Relaxed structures: P63mc ZnO(10-10) on C2/m HgCdO2(100)

4 cells of ZnO(10-10) on 3 of HgCdO2(100), with [1-210] along [001]; the film is strained by +0.0% and −0.1% in the plane and +0.1% along its normal. The learned potential PET-MAD placed the film on the substrate, for up to three pairs of terminations. DFT then relaxed up to 6 Å on each side of the interface, with the rest of the substrate held and the rest of the film rigid, and the same atoms of each slab alone.

The interface (24 Cd, 24 Hg, 112 O and 64 Zn atoms), relaxed in r2SCAN+rVV10:
224
Lattice="0 6.4658 0 -10.3898 0 0 0 0 57.6" pbc="T T F"
O -8.657 3.6 6.933
O -5.194 3.6 6.933
O -1.731 3.6 6.933
Hg -8.657 5.488 7.457
Hg -5.194 5.488 7.457
Hg -1.73 5.488 7.457
Cd -6.927 2.368 7.564
Cd -3.464 2.368 7.564
Cd 0 2.368 7.564
O -8.659 0.922 8.008
O -5.196 0.922 8.008
O -1.732 0.922 8.008
O -6.926 2.713 9.809
O -3.463 2.713 9.809
O 0.001 2.713 9.809
Cd -8.659 1.331 10.344
Cd -5.196 1.331 10.344
Cd -1.732 1.331 10.344
Hg -6.926 4.574 10.422
Hg -3.463 4.574 10.422
Hg 0 4.574 10.422
O -6.928 6.443 11.015
O -3.465 6.443 11.015
O -0.002 6.443 11.015
O -8.658 1.889 12.584
O -5.195 1.889 12.584
O -1.732 1.889 12.584
Cd -6.926 0.526 13.27
Cd -3.463 0.526 13.27
Cd 0 0.526 13.27
Hg -8.658 3.759 13.27
Hg -5.195 3.759 13.27
Hg -1.732 3.759 13.27
O -8.658 5.628 13.955
O -5.195 5.628 13.955
O -1.732 5.628 13.955
O -6.926 1.137 15.498
O -3.463 1.137 15.498
O 0 1.137 15.498
Hg -6.926 3.007 16.184
Hg -3.463 3.007 16.184
Hg 0 3.007 16.184
Cd -8.658 6.24 16.184
Cd -5.195 6.24 16.184
Cd -1.732 6.24 16.184
O -6.926 4.877 16.869
O -3.463 4.877 16.869
O 0 4.877 16.869
O -8.658 0.385 18.412
O -5.195 0.385 18.412
O -1.732 0.385 18.412
Hg -8.658 2.255 19.098
Hg -5.195 2.255 19.098
Hg -1.732 2.255 19.098
Cd -6.926 5.488 19.098
Cd -3.463 5.488 19.098
Cd 0 5.488 19.098
O -8.658 4.125 19.783
O -5.195 4.125 19.783
O -1.732 4.125 19.783
O -6.926 6.099 21.326
O -3.463 6.099 21.326
O 0 6.099 21.326
Hg -6.926 1.503 22.012
Hg -3.463 1.503 22.012
Hg 0 1.503 22.012
Cd -8.658 4.736 22.012
Cd -5.195 4.736 22.012
Cd -1.732 4.736 22.012
O -6.926 3.373 22.697
O -3.463 3.373 22.697
O 0 3.373 22.697
O -8.665 5.252 24.246
O -5.141 5.313 24.259
O -1.768 5.329 24.279
Hg -8.665 0.669 24.793
Hg -5.156 0.702 24.939
Cd -6.87 3.932 24.86
Cd -0.053 3.942 24.905
Hg -1.754 0.716 24.972
Cd -3.458 3.94 25.015
O -8.666 2.564 25.307
O -5.167 2.554 25.615
O -1.745 2.567 25.665
O -6.901 4.397 27.079
O -10.385 4.449 27.182
O -3.469 4.474 27.38
Cd -8.602 3.055 27.463
Hg -7.02 6.275 27.701
Hg -10.293 6.346 27.761
Cd -5.341 3.023 27.886
Cd -1.675 3.091 27.95
Hg -3.458 6.369 27.954
O -7.128 1.661 28.341
O -10.181 1.796 28.305
O -3.495 1.832 28.482
Zn -9.692 2.491 30.159
O -5.774 2.845 30.245
O -6.215 5.92 30.15
O -0.836 5.946 30.185
Zn -3.862 2.568 30.349
O -1.22 2.776 30.282
Zn -9.369 5.837 30.57
Zn -4.416 5.857 30.608
Zn -6.747 1.256 30.704
O -8.748 4.092 30.986
Zn -1.534 1.033 31.103
O -8.702 1.074 31.08
Zn -6.749 4.268 31.055
O -3.49 4.305 31.174
Zn -1.547 4.444 31.166
O -3.474 0.904 31.269
O -6.166 1.079 32.862
Zn -9.283 1.065 32.992
O -0.866 1.071 32.974
Zn -9.31 4.239 32.968
O -6.144 4.316 32.962
Zn -4.18 4.266 33.034
O -0.879 4.319 33.012
Zn -4.227 1.053 33.07
O -8.686 2.667 33.908
Zn -6.708 2.664 33.869
O -3.501 2.663 33.907
Zn -1.523 2.68 33.885
O -8.71 5.877 33.868
O -3.513 5.889 33.914
Zn -1.538 5.941 33.903
Zn -6.729 5.958 33.866
Zn -9.333 2.675 35.759
O -6.117 2.68 35.759
Zn -4.138 2.675 35.759
O -0.922 2.68 35.759
Zn -9.333 5.908 35.759
O -6.117 5.913 35.759
Zn -4.138 5.908 35.759
O -0.922 5.913 35.759
O -8.715 1.062 36.693
Zn -6.736 1.06 36.693
O -3.52 1.062 36.693
Zn -1.541 1.06 36.693
O -8.715 4.295 36.693
Zn -6.736 4.293 36.693
O -3.52 4.295 36.693
Zn -1.541 4.293 36.693
Zn -9.333 1.058 38.56
O -6.117 1.064 38.56
Zn -4.138 1.058 38.56
O -0.922 1.064 38.56
Zn -9.333 4.291 38.56
O -6.117 4.297 38.56
Zn -4.138 4.291 38.56
O -0.922 4.297 38.56
O -8.715 2.678 39.494
Zn -6.736 2.677 39.494
O -3.52 2.678 39.494
Zn -1.541 2.677 39.494
O -8.715 5.911 39.494
Zn -6.736 5.91 39.494
O -3.52 5.911 39.494
Zn -1.541 5.91 39.494
Zn -9.333 2.675 41.361
O -6.117 2.68 41.361
Zn -4.138 2.675 41.361
O -0.922 2.68 41.361
Zn -9.333 5.908 41.361
O -6.117 5.913 41.361
Zn -4.138 5.908 41.361
O -0.922 5.913 41.361
O -8.715 1.062 42.295
Zn -6.736 1.06 42.295
O -3.52 1.062 42.295
Zn -1.541 1.06 42.295
O -8.715 4.295 42.295
Zn -6.736 4.293 42.295
O -3.52 4.295 42.295
Zn -1.541 4.293 42.295
Zn -9.333 1.058 44.161
O -6.117 1.064 44.162
Zn -4.138 1.058 44.161
O -0.922 1.064 44.162
Zn -9.333 4.291 44.161
O -6.117 4.297 44.162
Zn -4.138 4.291 44.161
O -0.922 4.297 44.162
O -8.715 2.678 45.096
Zn -6.736 2.677 45.096
O -3.52 2.678 45.096
Zn -1.541 2.677 45.096
O -8.715 5.911 45.096
Zn -6.736 5.91 45.096
O -3.52 5.911 45.096
Zn -1.541 5.91 45.096
Zn -9.314 2.679 46.982
O -6.099 2.682 46.951
Zn -4.119 2.679 46.982
O -0.904 2.682 46.951
Zn -9.314 5.912 46.982
O -6.099 5.915 46.951
Zn -4.119 5.912 46.982
O -0.904 5.915 46.951
Zn -6.749 1.065 47.827
Zn -1.554 1.065 47.827
Zn -6.749 4.298 47.827
Zn -1.554 4.298 47.827
O -8.708 1.063 47.901
O -3.514 1.063 47.901
O -8.708 4.296 47.901
O -3.514 4.296 47.901
O -6.102 1.068 49.731
O -0.907 1.068 49.731
O -6.102 4.301 49.731
O -0.907 4.301 49.731
Zn -9.334 1.066 49.855
Zn -4.139 1.066 49.855
Zn -9.334 4.299 49.855
Zn -4.139 4.299 49.855
Zn -6.917 2.684 50.337
Zn -1.722 2.684 50.337
Zn -6.917 5.918 50.337
Zn -1.722 5.918 50.337
O -8.727 2.683 50.662
O -3.532 2.683 50.662
O -8.727 5.915 50.662
O -3.532 5.915 50.662

The strained slab of P63mc ZnO(10-10) alone (64 O and 64 Zn atoms), relaxed in r2SCAN+rVV10:
128
Lattice="0 6.4658 0 -10.3898 0 0 0 0 33.6" pbc="T T F"
O -6.128 2.682 6.567
O -0.932 2.682 6.566
O -6.128 5.915 6.566
O -0.933 5.915 6.566
Zn -9.512 2.683 6.891
Zn -4.318 2.683 6.891
Zn -9.513 5.916 6.89
Zn -4.317 5.916 6.891
Zn -6.736 1.065 7.372
Zn -1.541 1.066 7.372
Zn -6.735 4.299 7.372
Zn -1.541 4.299 7.372
O -8.7 1.066 7.498
O -3.505 1.067 7.498
O -8.699 4.3 7.498
O -3.505 4.3 7.498
O -6.112 1.062 9.325
O -0.917 1.063 9.325
O -6.112 4.295 9.325
O -0.917 4.295 9.326
Zn -9.347 1.064 9.401
Zn -4.153 1.063 9.401
Zn -9.347 4.296 9.401
Zn -4.153 4.296 9.401
Zn -6.718 2.678 10.246
Zn -1.524 2.678 10.246
Zn -6.719 5.911 10.246
Zn -1.523 5.911 10.246
O -8.698 2.68 10.277
O -3.503 2.68 10.277
O -8.698 5.913 10.277
O -3.503 5.912 10.277
Zn -9.333 2.674 12.131
O -6.116 2.68 12.132
Zn -4.138 2.674 12.131
O -0.921 2.68 12.132
Zn -9.333 5.907 12.131
O -6.116 5.913 12.132
Zn -4.138 5.907 12.131
O -0.921 5.913 12.132
O -8.714 1.061 13.066
Zn -6.735 1.06 13.066
O -3.52 1.061 13.066
Zn -1.54 1.06 13.066
O -8.714 4.294 13.066
Zn -6.735 4.293 13.066
O -3.52 4.294 13.066
Zn -1.54 4.293 13.066
Zn -9.333 1.058 14.932
O -6.116 1.063 14.933
Zn -4.138 1.058 14.932
O -0.921 1.063 14.933
Zn -9.333 4.29 14.932
O -6.116 4.296 14.933
Zn -4.138 4.29 14.932
O -0.921 4.296 14.933
O -8.714 2.677 15.867
Zn -6.735 2.676 15.867
O -3.52 2.677 15.867
Zn -1.54 2.676 15.867
O -8.714 5.91 15.867
Zn -6.735 5.909 15.867
O -3.52 5.91 15.867
Zn -1.54 5.909 15.867
Zn -9.333 2.674 17.733
O -6.116 2.68 17.734
Zn -4.138 2.674 17.733
O -0.921 2.68 17.734
Zn -9.333 5.907 17.733
O -6.116 5.913 17.734
Zn -4.138 5.907 17.733
O -0.921 5.913 17.734
O -8.714 1.061 18.667
Zn -6.735 1.06 18.668
O -3.52 1.061 18.667
Zn -1.54 1.06 18.668
O -8.714 4.294 18.667
Zn -6.735 4.293 18.668
O -3.52 4.294 18.667
Zn -1.54 4.293 18.668
Zn -9.333 1.058 20.534
O -6.116 1.063 20.535
Zn -4.138 1.058 20.534
O -0.921 1.063 20.535
Zn -9.333 4.29 20.534
O -6.116 4.296 20.535
Zn -4.138 4.29 20.534
O -0.921 4.296 20.535
O -8.714 2.677 21.468
Zn -6.735 2.676 21.469
O -3.52 2.677 21.468
Zn -1.54 2.676 21.469
O -8.714 5.91 21.468
Zn -6.735 5.909 21.469
O -3.52 5.91 21.468
Zn -1.54 5.909 21.469
O -6.099 2.681 23.324
O -0.904 2.681 23.324
O -6.099 5.914 23.324
O -0.904 5.914 23.324
Zn -9.314 2.678 23.354
Zn -4.119 2.678 23.354
Zn -9.314 5.911 23.354
Zn -4.119 5.911 23.354
Zn -6.748 1.064 24.2
Zn -1.554 1.064 24.2
Zn -6.748 4.297 24.2
Zn -1.554 4.297 24.2
O -8.708 1.062 24.274
O -3.513 1.062 24.274
O -8.708 4.295 24.274
O -3.513 4.295 24.274
O -6.102 1.068 26.103
O -0.907 1.068 26.103
O -6.102 4.301 26.103
O -0.907 4.301 26.103
Zn -9.333 1.065 26.228
Zn -4.138 1.065 26.228
Zn -9.333 4.298 26.228
Zn -4.138 4.298 26.228
Zn -6.916 2.684 26.709
Zn -1.721 2.684 26.709
Zn -6.916 5.917 26.709
Zn -1.721 5.917 26.709
O -8.727 2.682 27.035
O -3.532 2.682 27.035
O -8.727 5.915 27.035
O -3.532 5.915 27.035
